Relaxed structures: R-3m NaHoS2(0001) on Cmcm AgCuS(100)

4 cells of NaHoS2(0001) on 1 of AgCuS(100), with [1-100] along [010]; the film is strained by +3.1% and −1.4% in the plane and −0.5% along its normal. The learned potential PET-MAD placed the film on the substrate, for up to three pairs of terminations. DFT then relaxed up to 6 Å on each side of the interface, with the rest of the substrate held and the rest of the film rigid, and the same atoms of each slab alone.

The interface (24 Ag, 24 Cu, 12 Ho, 12 Na and 48 S atoms), relaxed in r2SCAN+rVV10:
120
Lattice="6.7183 0 0 0 8.1124 0 0 0 56" pbc="T T F"
S 4.562 2.02 6.736
S 2.158 6.076 6.724
Ag 3.376 4.06 7.254
Ag 3.348 8.11 7.276
Cu 6.482 2.031 7.69
Cu 0.241 6.07 7.682
Cu 4.181 2.032 8.938
Cu 2.527 6.076 8.932
S 1.445 2.051 9.062
S 5.276 6.106 9.052
Ag 0.055 8.104 9.333
Ag 6.674 4.052 9.353
Ag 3.363 4.064 10.88
Ag 3.367 8.111 10.854
Cu 0.342 2.026 11.056
S 4.743 2.031 11.08
S 1.972 6.09 11.078
Cu 6.364 6.094 11.052
Ag 0 0 13.021
S 1.361 2.028 13.021
Cu 3.635 2.028 13.021
Ag 0 4.056 13.021
Cu 3.083 6.084 13.021
S 5.357 6.084 13.021
Ag 3.359 0 14.987
Cu 0.276 2.028 14.987
S 4.72 2.028 14.987
Ag 3.359 4.056 14.987
S 1.998 6.084 14.987
Cu 6.442 6.084 14.987
Ag 0 0 16.954
S 1.361 2.028 16.954
Cu 3.635 2.028 16.954
Ag 0 4.056 16.954
Cu 3.083 6.084 16.954
S 5.357 6.084 16.954
Ag 3.359 0 18.921
Cu 0.276 2.028 18.921
S 4.72 2.028 18.921
Ag 3.359 4.056 18.921
S 1.998 6.084 18.921
Cu 6.442 6.084 18.921
Ag 0 0 20.888
S 1.361 2.028 20.888
Cu 3.635 2.028 20.888
Ag 0 4.056 20.888
Cu 3.083 6.084 20.888
S 5.357 6.084 20.888
Ag 3.359 0 22.855
Cu 0.276 2.028 22.855
S 4.72 2.028 22.855
Ag 3.359 4.056 22.855
S 1.998 6.084 22.855
Cu 6.442 6.084 22.855
Ag 6.218 0.145 24.775
S 1.388 1.885 24.775
Ag 0.49 4.194 24.768
S 5.328 5.944 24.773
Cu 3.696 1.851 24.889
Cu 3.02 5.893 24.898
Ag 4.872 4.023 26.663
Ag 1.827 8.077 26.693
S 4.847 1.558 26.776
Cu 0.444 2.208 26.824
S 1.853 5.609 26.777
Cu 6.248 6.28 26.829
Cu 3.004 2.181 27.644
Cu 3.698 6.233 27.637
S 1.279 2.441 28.866
S 5.413 6.49 28.87
Ag 0.134 0.302 29.297
Ag 6.595 4.428 29.405
Na 3.216 0.296 30.219
Na 3.104 4.383 30.224
S 0.789 0.269 31.837
S 4.159 2.343 31.805
S 0.777 4.397 31.848
S 4.099 6.386 31.921
Ho 5.234 0.304 33.323
Ho 1.868 2.33 33.292
Ho 5.227 4.365 33.331
Ho 1.855 6.394 33.368
S 2.964 0.331 34.815
S 6.332 2.332 34.801
S 2.957 4.338 34.817
S 6.307 6.393 34.842
Na 0.712 0.307 36.59
Na 4.071 2.335 36.59
Na 0.712 4.363 36.59
Na 4.071 6.391 36.59
S 5.209 0.306 38.355
S 1.85 2.334 38.355
S 5.209 4.363 38.355
S 1.85 6.391 38.355
Ho 2.953 0.306 39.848
Ho 6.312 2.335 39.848
Ho 2.953 4.363 39.848
Ho 6.312 6.391 39.848
S 0.694 0.306 41.34
S 4.053 2.334 41.34
S 0.694 4.362 41.34
S 4.053 6.39 41.34
Na 5.191 0.307 43.106
Na 1.832 2.335 43.106
Na 5.191 4.363 43.106
Na 1.832 6.391 43.106
S 2.924 0.307 44.883
S 6.325 2.335 44.878
S 2.924 4.363 44.883
S 6.325 6.391 44.878
Ho 0.662 0.302 46.409
Ho 4.064 2.332 46.367
Ho 0.662 4.359 46.409
Ho 4.064 6.388 46.367
S 5.137 0.306 47.873
S 1.794 2.334 47.93
S 5.137 4.363 47.873
S 1.794 6.39 47.93
Na 2.895 0.305 49.279
Na 2.895 4.361 49.279

The strained slab of R-3m NaHoS2(0001) alone (12 Ho, 12 Na and 24 S atoms), relaxed in r2SCAN+rVV10:
48
Lattice="6.7183 0 0 0 8.1124 0 0 0 32" pbc="T T F"
Na 3.01 0.308 6.601
Na 3.009 4.364 6.601
S 4.119 2.336 7.945
S 4.119 6.392 7.945
S 0.767 0.308 8.002
S 0.767 4.364 8.003
Ho 5.247 0.308 9.454
Ho 1.84 2.336 9.484
Ho 5.246 4.364 9.455
Ho 1.84 6.392 9.484
S 2.978 0.309 10.961
S 6.299 2.337 10.961
S 2.978 4.365 10.961
S 6.299 6.393 10.961
Na 0.711 0.311 12.74
Na 4.07 2.34 12.74
Na 0.711 4.368 12.74
Na 4.07 6.396 12.74
S 5.207 0.311 14.505
S 1.848 2.339 14.505
S 5.207 4.367 14.505
S 1.848 6.396 14.505
Ho 2.952 0.311 15.998
Ho 6.311 2.34 15.998
Ho 2.952 4.368 15.998
Ho 6.311 6.396 15.998
S 0.693 0.311 17.491
S 4.052 2.339 17.491
S 0.693 4.367 17.491
S 4.052 6.395 17.491
Na 5.189 0.311 19.256
Na 1.83 2.34 19.256
Na 5.189 4.368 19.256
Na 1.83 6.396 19.256
S 2.923 0.312 21.033
S 6.324 2.34 21.028
S 2.923 4.368 21.033
S 6.324 6.396 21.028
Ho 4.063 2.337 22.517
Ho 4.063 6.393 22.517
Ho 0.66 0.307 22.559
Ho 0.66 4.364 22.559
S 5.136 0.311 24.023
S 5.136 4.368 24.023
S 1.792 2.339 24.08
S 1.792 6.395 24.08
Na 2.893 0.31 25.428
Na 2.893 4.366 25.428
